Relaxed structures from a DFT study of the etch step *Cu + *F → CuF(g) (the Cu is an adatom, and takes F from the terrace) on Cu(100) with 1.0 F per nm² on its terrace

They can include metastable forms and reference structures, such as a clean host or a free molecule. Learned potentials proposed many of the starting structures, and made any amorphous part.

A slab (Cu65F), relaxed in r2SCAN+rVV10 with the first 32 atoms held:
66
Lattice="10.07 0 0 0 10.07 0 0 0 20" pbc="T T F"
Cu 1.259 1.259 6
Cu 3.776 1.259 6
Cu 6.294 1.259 6
Cu 8.811 1.259 6
Cu 1.259 3.776 6
Cu 3.776 3.776 6
Cu 6.294 3.776 6
Cu 8.811 3.776 6
Cu 1.259 6.294 6
Cu 3.776 6.294 6
Cu 6.294 6.294 6
Cu 8.811 6.294 6
Cu 1.259 8.811 6
Cu 3.776 8.811 6
Cu 6.294 8.811 6
Cu 8.811 8.811 6
Cu 0 0 7.78
Cu 2.518 0 7.78
Cu 5.035 0 7.78
Cu 7.552 0 7.78
Cu 0 2.518 7.78
Cu 2.518 2.518 7.78
Cu 5.035 2.518 7.78
Cu 7.552 2.518 7.78
Cu 0 5.035 7.78
Cu 2.518 5.035 7.78
Cu 5.035 5.035 7.78
Cu 7.552 5.035 7.78
Cu 0 7.552 7.78
Cu 2.518 7.552 7.78
Cu 5.035 7.552 7.78
Cu 7.552 7.552 7.78
Cu 1.275 1.244 9.588
Cu 3.778 1.243 9.591
Cu 6.277 1.243 9.59
Cu 8.811 1.264 9.563
Cu 1.259 3.784 9.57
Cu 3.777 3.775 9.565
Cu 6.295 3.782 9.571
Cu 8.812 3.777 9.575
Cu 1.255 6.295 9.562
Cu 3.776 6.298 9.555
Cu 6.297 6.295 9.563
Cu 8.812 6.293 9.575
Cu 1.282 8.819 9.597
Cu 3.775 8.819 9.593
Cu 6.27 8.82 9.596
Cu 8.811 8.806 9.559
Cu 10.048 0 11.3
Cu -0.001 2.515 11.302
Cu 2.505 2.55 11.296
Cu 5.046 2.55 11.297
Cu 7.555 2.516 11.303
Cu -0.001 5.038 11.308
Cu 2.502 5.015 11.332
Cu 5.055 5.018 11.334
Cu 7.558 5.037 11.31
Cu 2.485 7.524 11.327
Cu 5.064 7.524 11.325
Cu 7.559 7.556 11.306
Cu 10.059 7.556 11.305
Cu 7.578 10.069 11.298
Cu 2.449 0.008 11.412
Cu 5.103 0.003 11.414
F 3.773 0.041 12.837
Cu 3.776 6.271 12.902

A molecule (CuF), relaxed in r2SCAN+rVV10:
2
CuF
Cu 0.563 -0.598 -0.26
F -0.563 0.598 0.26

A slab (Cu65F), relaxed in r2SCAN+rVV10 with the first 32 atoms held:
66
Lattice="10.07 0 0 0 10.07 0 0 0 20" pbc="T T F"
Cu 1.259 1.259 6
Cu 3.776 1.259 6
Cu 6.294 1.259 6
Cu 8.811 1.259 6
Cu 1.259 3.776 6
Cu 3.776 3.776 6
Cu 6.294 3.776 6
Cu 8.811 3.776 6
Cu 1.259 6.294 6
Cu 3.776 6.294 6
Cu 6.294 6.294 6
Cu 8.811 6.294 6
Cu 1.259 8.811 6
Cu 3.776 8.811 6
Cu 6.294 8.811 6
Cu 8.811 8.811 6
Cu 0 0 7.78
Cu 2.518 0 7.78
Cu 5.035 0 7.78
Cu 7.552 0 7.78
Cu 0 2.518 7.78
Cu 2.518 2.518 7.78
Cu 5.035 2.518 7.78
Cu 7.552 2.518 7.78
Cu 0 5.035 7.78
Cu 2.518 5.035 7.78
Cu 5.035 5.035 7.78
Cu 7.552 5.035 7.78
Cu 0 7.552 7.78
Cu 2.518 7.552 7.78
Cu 5.035 7.552 7.78
Cu 7.552 7.552 7.78
Cu 1.26 1.256 9.574
Cu 3.772 1.255 9.574
Cu 6.282 1.259 9.563
Cu 8.807 1.268 9.571
Cu 1.258 3.773 9.569
Cu 3.777 3.764 9.563
Cu 6.307 3.789 9.603
Cu 8.797 3.794 9.597
Cu 1.262 6.298 9.568
Cu 3.786 6.289 9.571
Cu 6.312 6.279 9.598
Cu 8.804 6.287 9.593
Cu 1.261 8.813 9.577
Cu 3.773 8.813 9.574
Cu 6.29 8.811 9.569
Cu 8.815 8.815 9.568
Cu 2.519 0.001 11.314
Cu 7.551 0.004 11.307
Cu 10.065 0.002 11.308
Cu 2.5 2.521 11.314
Cu 4.994 2.476 11.344
Cu 7.549 2.47 11.313
Cu 10.066 2.514 11.301
Cu 0.057 5.035 11.31
Cu 2.521 5.034 11.307
Cu 4.988 5.031 11.314
Cu 2.519 7.548 11.308
Cu 5.031 7.549 11.301
Cu 0.003 7.556 11.303
Cu 7.553 7.609 11.309
Cu 5.039 10.053 11.314
Cu 7.636 5.117 11.443
Cu 6.244 3.724 12.883
F 7.514 4.995 13.461
